Relaxed point defects in Zr3NbC4 (R-3m)

Each is one defect in a periodic cell, named by the atoms that it adds and removes. Nearby atoms may have rearranged, and its site needn't be the most stable one. Unless it was free, the lattice is the bulk crystal's, which may come from another functional.

One interstitial Cl atom (C32ClNb8Zr24), relaxed in r2SCAN with the lattice free:
65
Lattice="13.2269 0.0286 0.0165 19.8279 -5.7505 -0.0072 39.6464 -9.6302 -10.8427" pbc="T T T"
Zr 51.19 -12.501 -10.786
Zr 54.475 -12.494 -10.78
Zr 57.775 -12.465 -10.773
Zr 61.103 -12.47 -10.786
Zr 39.611 -9.605 -10.805
Zr 42.928 -9.603 -10.788
Zr 46.208 -9.605 -10.808
Zr 49.52 -9.594 -10.807
C 52.822 -13.443 -9.47
C 56.145 -13.447 -9.454
C 47.879 -10.635 -9.488
C 59.434 -13.459 -9.419
C 62.749 -13.417 -9.426
C 44.558 -10.567 -9.438
C 51.199 -10.557 -9.401
C 54.493 -10.546 -9.386
Zr 47.858 -8.798 -8.173
Zr 49.522 -11.538 -8.117
Zr 56.149 -11.479 -8.099
Zr 44.567 -8.662 -8.08
Zr 37.952 -8.621 -8.106
Zr 41.26 -8.595 -8.084
Zr 46.214 -11.558 -8.048
Zr 52.797 -11.496 -8.037
C 34.594 -7.198 -6.881
C 46.208 -9.665 -6.703
C 49.529 -9.611 -6.704
C 42.991 -9.476 -6.673
C 28.066 -6.715 -6.669
C 39.59 -9.492 -6.628
C 31.359 -6.688 -6.63
C 37.935 -6.695 -6.641
C 34.762 -6.048 -6.336
Nb 50.927 -10.34 -5.489
Nb 32.934 -8.054 -5.451
Nb 41.613 -10.152 -5.374
Nb 39.613 -7.752 -5.372
Nb 29.731 -7.48 -5.399
Nb 36.35 -7.521 -5.354
Nb 24.836 -4.865 -5.352
Nb 27.983 -4.862 -5.379
Cl 33.033 -5.73 -4.186
C 34.613 -8.601 -4.132
C 37.945 -8.591 -4.12
C 44.621 -8.59 -4.099
C 23.149 -5.68 -4.052
C 26.4 -5.722 -4.087
C 29.709 -5.694 -4.108
C 41.255 -8.495 -4.028
Zr 24.758 -6.667 -2.712
Zr 28.038 -6.646 -2.704
Zr 16.477 -3.818 -2.73
Zr 23.125 -3.787 -2.682
Zr 26.417 -3.782 -2.657
Zr 31.26 -6.726 -2.583
Zr 34.791 -6.719 -2.577
Zr 19.791 -3.67 -2.577
C 18.149 -4.783 -1.371
C 21.435 -4.78 -1.35
C 24.761 -4.759 -1.323
C 28.059 -4.741 -1.329
C 9.889 -1.887 -1.33
C 13.189 -1.877 -1.345
C 16.487 -1.872 -1.321
C 19.796 -1.877 -1.321
